Relaxed structures from a DFT study of O2 adsorbed on Ru(0001) precovered with 1.9 (Cp) per nm²

They can include metastable forms and reference structures, such as a clean host or a free molecule. Learned potentials proposed many of the starting structures, and made any amorphous part.

A slab (C15H15O2Ru100), relaxed in rev-vdW-DF2 with the first 50 atoms held:
132
Lattice="13.5531 0 0 -6.7765 11.7373 0 0 0 22.5" pbc="T T F"
Ru 0 1.565 6
Ru 2.711 1.565 6
Ru 5.421 1.565 6
Ru 8.132 1.565 6
Ru 10.842 1.565 6
Ru -1.355 3.912 6
Ru 1.355 3.912 6
Ru 4.066 3.912 6
Ru 6.777 3.912 6
Ru 9.487 3.912 6
Ru -2.711 6.26 6
Ru 0 6.26 6
Ru 2.711 6.26 6
Ru 5.421 6.26 6
Ru 8.132 6.26 6
Ru -4.066 8.607 6
Ru -1.355 8.607 6
Ru 1.355 8.607 6
Ru 4.066 8.607 6
Ru 6.776 8.607 6
Ru -5.421 10.955 6
Ru -2.711 10.955 6
Ru 0 10.955 6
Ru 2.711 10.955 6
Ru 5.421 10.955 6
Ru 1.355 0.782 8.138
Ru 4.066 0.782 8.138
Ru 6.777 0.782 8.138
Ru 9.487 0.782 8.138
Ru 12.198 0.782 8.138
Ru 0 3.13 8.138
Ru 2.711 3.13 8.138
Ru 5.421 3.13 8.138
Ru 8.132 3.13 8.138
Ru 10.843 3.13 8.138
Ru -1.355 5.477 8.138
Ru 1.355 5.477 8.138
Ru 4.066 5.477 8.138
Ru 6.777 5.477 8.138
Ru 9.487 5.477 8.138
Ru -2.711 7.825 8.138
Ru 0 7.825 8.138
Ru 2.711 7.825 8.138
Ru 5.421 7.825 8.138
Ru 8.132 7.825 8.138
Ru -4.066 10.172 8.138
Ru -1.355 10.172 8.138
Ru 1.355 10.172 8.138
Ru 4.066 10.172 8.138
Ru 6.777 10.172 8.138
Ru -0.003 1.568 10.284
Ru 2.706 1.567 10.28
Ru 5.418 1.556 10.272
Ru 8.143 1.563 10.275
Ru 10.83 1.572 10.267
Ru -1.348 3.921 10.257
Ru 1.357 3.905 10.284
Ru 4.058 3.911 10.257
Ru 6.774 3.916 10.275
Ru 9.493 3.913 10.275
Ru -2.702 6.255 10.266
Ru 0.007 6.258 10.283
Ru 2.704 6.268 10.26
Ru 5.411 6.258 10.265
Ru 8.137 6.257 10.282
Ru -4.059 8.609 10.273
Ru -1.356 8.61 10.278
Ru 1.36 8.612 10.271
Ru 4.066 8.609 10.28
Ru 6.773 8.605 10.275
Ru -2.706 10.95 10.261
Ru 0.008 10.946 10.264
Ru 2.706 10.945 10.264
Ru -5.428 10.957 10.252
Ru 5.416 10.953 10.275
Ru 1.344 0.807 12.327
Ru 6.819 0.848 12.349
Ru 12.215 0.765 12.339
Ru 0.008 3.138 12.333
Ru 2.718 3.104 12.334
Ru -1.387 5.504 12.327
Ru 4.097 5.471 12.335
Ru -2.706 7.772 12.321
Ru -0.012 7.841 12.318
Ru 5.47 7.843 12.321
Ru 8.112 7.858 12.324
Ru 6.764 10.136 12.32
Ru 1.341 10.181 12.329
Ru 4.052 10.152 12.328
Ru 4.054 0.77 12.357
Ru 9.517 0.761 12.418
Ru 5.422 3.072 12.377
Ru 10.872 3.123 12.399
Ru 1.341 5.475 12.37
Ru 6.83 5.526 12.392
Ru 9.467 5.467 12.394
Ru 2.712 7.832 12.432
Ru -4.081 10.15 12.36
Ru -1.35 10.161 12.428
Ru 8.044 3.166 12.481
O 6.69 2.289 13.777
O 8.155 4.794 13.761
C 2.666 4.985 14.438
C 4.278 0.426 14.498
C 10.621 0.355 14.518
C 11.98 0.896 14.48
C 11.842 2.352 14.492
C 10.449 2.697 14.537
C 3.897 5.757 14.468
C 1.529 5.876 14.514
C 3.497 7.172 14.531
C -3.679 10.111 14.494
C -3.81 11.554 14.453
C 9.682 1.437 14.551
C 2.066 7.248 14.562
C -2.235 9.823 14.555
C -1.525 11.062 14.562
H 2.049 0.346 14.731
H 2.62 3.926 14.719
H -0.905 3.023 14.804
H 4.478 1.403 14.941
H 10.055 3.629 14.945
H 4.806 5.386 14.947
H 4.159 7.951 14.912
H -1.839 8.883 14.941
H 3.62 11.076 14.851
H -0.515 11.193 14.947
H 12.815 0.388 14.967
H 8.67 1.373 14.954
H 0.588 5.6 14.993
H 1.509 8.083 14.986
H -4.422 9.466 14.966

A slab (C15H15O2Ru100), relaxed in rev-vdW-DF2 with the first 50 atoms held:
132
Lattice="13.5531 0 0 -6.7765 11.7373 0 0 0 22.5" pbc="T T F"
Ru 0 1.565 6
Ru 2.711 1.565 6
Ru 5.421 1.565 6
Ru 8.132 1.565 6
Ru 10.842 1.565 6
Ru -1.355 3.912 6
Ru 1.355 3.912 6
Ru 4.066 3.912 6
Ru 6.777 3.912 6
Ru 9.487 3.912 6
Ru -2.711 6.26 6
Ru 0 6.26 6
Ru 2.711 6.26 6
Ru 5.421 6.26 6
Ru 8.132 6.26 6
Ru -4.066 8.607 6
Ru -1.355 8.607 6
Ru 1.355 8.607 6
Ru 4.066 8.607 6
Ru 6.776 8.607 6
Ru -5.421 10.955 6
Ru -2.711 10.955 6
Ru 0 10.955 6
Ru 2.711 10.955 6
Ru 5.421 10.955 6
Ru 1.355 0.782 8.138
Ru 4.066 0.782 8.138
Ru 6.777 0.782 8.138
Ru 9.487 0.782 8.138
Ru 12.198 0.782 8.138
Ru 0 3.13 8.138
Ru 2.711 3.13 8.138
Ru 5.421 3.13 8.138
Ru 8.132 3.13 8.138
Ru 10.843 3.13 8.138
Ru -1.355 5.477 8.138
Ru 1.355 5.477 8.138
Ru 4.066 5.477 8.138
Ru 6.777 5.477 8.138
Ru 9.487 5.477 8.138
Ru -2.711 7.825 8.138
Ru 0 7.825 8.138
Ru 2.711 7.825 8.138
Ru 5.421 7.825 8.138
Ru 8.132 7.825 8.138
Ru -4.066 10.172 8.138
Ru -1.355 10.172 8.138
Ru 1.355 10.172 8.138
Ru 4.066 10.172 8.138
Ru 6.777 10.172 8.138
Ru 4.067 8.614 10.241
Ru 0.004 1.564 10.257
Ru 2.703 1.568 10.268
Ru 5.424 1.565 10.276
Ru 8.134 1.562 10.264
Ru 10.841 1.561 10.271
Ru -1.363 3.902 10.282
Ru 1.355 3.909 10.274
Ru 4.063 3.911 10.285
Ru 6.779 3.906 10.275
Ru 9.49 3.911 10.265
Ru -2.713 6.271 10.274
Ru 0.011 6.273 10.29
Ru 2.709 6.263 10.262
Ru 5.415 6.26 10.281
Ru 8.134 6.261 10.283
Ru -4.069 8.589 10.269
Ru -1.357 8.597 10.259
Ru 1.352 8.601 10.275
Ru 6.776 8.603 10.281
Ru -5.42 10.968 10.255
Ru -2.713 10.952 10.268
Ru -0.001 10.953 10.286
Ru 2.706 10.956 10.286
Ru 5.426 10.957 10.277
Ru 9.488 0.727 12.336
Ru 4.106 0.811 12.32
Ru 6.759 0.766 12.337
Ru 12.188 0.79 12.316
Ru 0.026 3.135 12.323
Ru 2.7 3.117 12.331
Ru 5.409 3.097 12.325
Ru -1.321 5.435 12.306
Ru 1.347 5.436 12.331
Ru 6.774 5.486 12.312
Ru 8.153 7.8 12.328
Ru -4.059 10.175 12.342
Ru -1.341 10.214 12.31
Ru 1.351 10.203 12.326
Ru 4.055 10.21 12.325
Ru 6.774 10.186 12.339
Ru 1.358 0.788 12.444
Ru 8.114 3.13 12.369
Ru 10.862 3.119 12.373
Ru 4.068 5.444 12.428
Ru 9.483 5.473 12.421
Ru -2.67 7.823 12.416
Ru -0.035 7.818 12.406
Ru 2.705 7.829 12.362
Ru 5.416 7.809 12.365
O -0.625 7.811 14.285
O -2.071 7.94 14.29
C 4.037 8.192 14.441
C -5.252 9.673 14.418
C 0.691 0.124 14.546
C 9.535 2.71 14.469
C 8.33 3.519 14.499
C 10.698 3.571 14.505
C 8.774 4.925 14.542
C 10.206 4.96 14.538
C 4.732 5.949 14.527
C 3.297 5.969 14.524
C 5.22 7.345 14.482
C 2.842 7.37 14.481
C 7.064 10.445 14.468
C -4.118 10.562 14.49
C 2.123 0.196 14.55
H 8.367 8.614 14.698
H 9.553 1.657 14.765
H 4.036 9.241 14.751
H 2.68 5.164 14.924
H 8.153 5.727 14.946
H -2.758 5.805 14.903
H -3.16 10.267 14.921
H 0.045 0.897 14.962
H 2.691 1.033 14.956
H 7.422 3.174 14.997
H 11.636 3.276 14.979
H 5.317 5.133 14.955
H 1.915 7.699 14.956
H 6.124 7.652 15.013
H 6.184 10.08 15.001

A slab (C15H15O2Ru100), relaxed in rev-vdW-DF2 with the first 50 atoms held:
132
Lattice="13.5531 0 0 -6.7765 11.7373 0 0 0 22.5" pbc="T T F"
Ru 0 1.565 6
Ru 2.711 1.565 6
Ru 5.421 1.565 6
Ru 8.132 1.565 6
Ru 10.842 1.565 6
Ru -1.355 3.912 6
Ru 1.355 3.912 6
Ru 4.066 3.912 6
Ru 6.777 3.912 6
Ru 9.487 3.912 6
Ru -2.711 6.26 6
Ru 0 6.26 6
Ru 2.711 6.26 6
Ru 5.421 6.26 6
Ru 8.132 6.26 6
Ru -4.066 8.607 6
Ru -1.355 8.607 6
Ru 1.355 8.607 6
Ru 4.066 8.607 6
Ru 6.776 8.607 6
Ru -5.421 10.955 6
Ru -2.711 10.955 6
Ru 0 10.955 6
Ru 2.711 10.955 6
Ru 5.421 10.955 6
Ru 1.355 0.782 8.138
Ru 4.066 0.782 8.138
Ru 6.777 0.782 8.138
Ru 9.487 0.782 8.138
Ru 12.198 0.782 8.138
Ru 0 3.13 8.138
Ru 2.711 3.13 8.138
Ru 5.421 3.13 8.138
Ru 8.132 3.13 8.138
Ru 10.843 3.13 8.138
Ru -1.355 5.477 8.138
Ru 1.355 5.477 8.138
Ru 4.066 5.477 8.138
Ru 6.777 5.477 8.138
Ru 9.487 5.477 8.138
Ru -2.711 7.825 8.138
Ru 0 7.825 8.138
Ru 2.711 7.825 8.138
Ru 5.421 7.825 8.138
Ru 8.132 7.825 8.138
Ru -4.066 10.172 8.138
Ru -1.355 10.172 8.138
Ru 1.355 10.172 8.138
Ru 4.066 10.172 8.138
Ru 6.777 10.172 8.138
Ru 2.716 10.953 10.242
Ru 0.007 1.578 10.255
Ru 2.696 1.565 10.276
Ru 5.42 1.564 10.281
Ru 8.129 1.561 10.281
Ru 10.847 1.571 10.282
Ru -1.346 3.915 10.281
Ru 1.342 3.921 10.272
Ru 4.064 3.921 10.272
Ru 6.776 3.914 10.268
Ru 9.496 3.917 10.277
Ru -2.715 6.256 10.266
Ru 0 6.255 10.275
Ru 2.716 6.26 10.258
Ru 5.418 6.263 10.268
Ru 8.133 6.265 10.264
Ru -4.075 8.603 10.262
Ru -1.349 8.607 10.273
Ru 1.362 8.599 10.262
Ru 4.066 8.606 10.279
Ru 6.769 8.603 10.276
Ru -5.421 10.951 10.262
Ru -2.716 10.954 10.263
Ru 0.006 10.952 10.258
Ru 5.423 10.953 10.28
Ru 4.058 0.787 12.32
Ru 12.193 0.786 12.335
Ru 2.784 3.132 12.327
Ru 5.381 3.133 12.316
Ru 8.153 3.126 12.309
Ru 10.82 3.159 12.321
Ru 4.003 5.469 12.332
Ru -2.633 7.809 12.346
Ru 2.706 7.788 12.318
Ru 5.367 7.843 12.339
Ru 4.068 10.123 12.325
Ru -4.014 10.16 12.315
Ru -1.394 10.211 12.317
Ru 6.771 10.155 12.348
Ru 1.385 0.756 12.356
Ru 6.749 0.798 12.428
Ru 9.479 0.793 12.37
Ru 1.401 5.437 12.407
Ru 6.754 5.461 12.359
Ru 9.462 5.457 12.433
Ru -0.035 7.849 12.383
Ru 8.16 7.836 12.357
Ru 1.354 10.149 12.353
Ru -1.344 5.508 12.526
Ru -0.002 3.131 12.607
O 0.104 4.801 13.76
O -1.351 7.166 13.775
C 0.117 0.03 14.372
C 6.974 6.795 14.443
C 2.372 11.226 14.424
C 1.288 0.873 14.508
C 8.948 0.925 14.483
C 12.467 0.85 14.467
C 7.485 1.147 14.522
C 7.102 5.357 14.504
C 8.297 7.402 14.484
C 1.084 10.546 14.466
C 0.058 11.602 14.513
C -0.632 2.243 14.595
C 0.81 2.25 14.601
C 8.543 5.06 14.556
C 9.266 6.293 14.553
H 6.898 10.693 14.629
H 6.059 7.326 14.729
H 3.294 10.728 14.739
H 2.229 0.534 14.942
H 8.944 4.125 14.949
H -3.271 6.417 14.927
H -0.941 11.431 14.916
H 11.581 0.484 14.986
H 9.644 1.591 14.998
H 7.035 2.04 14.96
H 1.41 3.064 15.009
H 6.344 4.717 14.959
H 8.482 8.351 14.992
H 0.953 9.591 14.98
H -1.233 3.027 15.059

A slab (C15H15O2Ru100), relaxed in rev-vdW-DF2 with the first 50 atoms held:
132
Lattice="13.5531 0 0 -6.7765 11.7373 0 0 0 22.5" pbc="T T F"
Ru 0 1.565 6
Ru 2.711 1.565 6
Ru 5.421 1.565 6
Ru 8.132 1.565 6
Ru 10.842 1.565 6
Ru -1.355 3.912 6
Ru 1.355 3.912 6
Ru 4.066 3.912 6
Ru 6.777 3.912 6
Ru 9.487 3.912 6
Ru -2.711 6.26 6
Ru 0 6.26 6
Ru 2.711 6.26 6
Ru 5.421 6.26 6
Ru 8.132 6.26 6
Ru -4.066 8.607 6
Ru -1.355 8.607 6
Ru 1.355 8.607 6
Ru 4.066 8.607 6
Ru 6.776 8.607 6
Ru -5.421 10.955 6
Ru -2.711 10.955 6
Ru 0 10.955 6
Ru 2.711 10.955 6
Ru 5.421 10.955 6
Ru 1.355 0.782 8.138
Ru 4.066 0.782 8.138
Ru 6.777 0.782 8.138
Ru 9.487 0.782 8.138
Ru 12.198 0.782 8.138
Ru 0 3.13 8.138
Ru 2.711 3.13 8.138
Ru 5.421 3.13 8.138
Ru 8.132 3.13 8.138
Ru 10.843 3.13 8.138
Ru -1.355 5.477 8.138
Ru 1.355 5.477 8.138
Ru 4.066 5.477 8.138
Ru 6.777 5.477 8.138
Ru 9.487 5.477 8.138
Ru -2.711 7.825 8.138
Ru 0 7.825 8.138
Ru 2.711 7.825 8.138
Ru 5.421 7.825 8.138
Ru 8.132 7.825 8.138
Ru -4.066 10.172 8.138
Ru -1.355 10.172 8.138
Ru 1.355 10.172 8.138
Ru 4.066 10.172 8.138
Ru 6.777 10.172 8.138
Ru -0.006 1.566 10.263
Ru 2.717 1.562 10.282
Ru 5.43 1.559 10.266
Ru 8.139 1.56 10.283
Ru 10.833 1.573 10.261
Ru -1.35 3.915 10.279
Ru 1.353 3.911 10.275
Ru 4.073 3.913 10.273
Ru 6.776 3.914 10.277
Ru 9.493 3.913 10.275
Ru -2.713 6.25 10.262
Ru -0.005 6.257 10.274
Ru 2.704 6.262 10.253
Ru 5.426 6.255 10.261
Ru 8.139 6.25 10.265
Ru -4.054 8.606 10.275
Ru -1.368 8.615 10.267
Ru 1.35 8.611 10.285
Ru 4.062 8.61 10.28
Ru 6.773 8.598 10.272
Ru 2.71 10.95 10.281
Ru -5.422 10.959 10.274
Ru -2.705 10.956 10.274
Ru 0.008 10.964 10.258
Ru 5.412 10.958 10.259
Ru 6.747 0.807 12.329
Ru 12.228 0.766 12.324
Ru 5.426 3.076 12.322
Ru 8.115 3.139 12.317
Ru 0.051 3.152 12.329
Ru 2.689 3.163 12.324
Ru 1.344 5.442 12.32
Ru -1.367 5.462 12.33
Ru 9.471 5.483 12.327
Ru 0.02 7.812 12.339
Ru 2.698 7.85 12.326
Ru 8.173 7.891 12.348
Ru 4.066 10.149 12.328
Ru 1.363 10.186 12.331
Ru 1.412 0.828 12.392
Ru 4.046 0.772 12.395
Ru 9.482 0.779 12.407
Ru 10.837 3.143 12.405
Ru 4.051 5.454 12.357
Ru 6.781 5.466 12.428
Ru -2.685 7.807 12.407
Ru 5.408 7.811 12.359
Ru 6.774 10.116 12.376
Ru -1.323 10.164 12.409
Ru -4.155 10.208 12.481
O 2.732 0.1 13.762
O 8.046 9.331 13.776
C 10.627 0.333 14.485
C 11.976 0.897 14.457
C 11.813 2.349 14.481
C 10.414 2.672 14.548
C 4.441 5.431 14.491
C 4.332 6.878 14.453
C -1.512 7.383 14.5
C 5.651 7.466 14.5
C -0.185 7.993 14.48
C -2.51 8.414 14.54
C -0.398 9.442 14.509
C -1.805 9.711 14.546
C 9.664 1.398 14.55
C 5.88 5.123 14.554
C 6.609 6.351 14.563
H 3.42 7.419 14.731
H -0.942 3.027 14.794
H -1.684 6.35 14.816
H 0.367 10.15 14.838
H 3.645 11.046 14.807
H 12.825 0.403 14.936
H 6.263 4.176 14.934
H 5.865 8.443 14.938
H -2.254 10.622 14.943
H 8.679 1.297 15.006
H 10.027 3.58 15.01
H 3.689 4.798 14.964
H 7.619 6.467 14.952
H 0.671 7.522 14.967
H -3.511 8.293 14.956
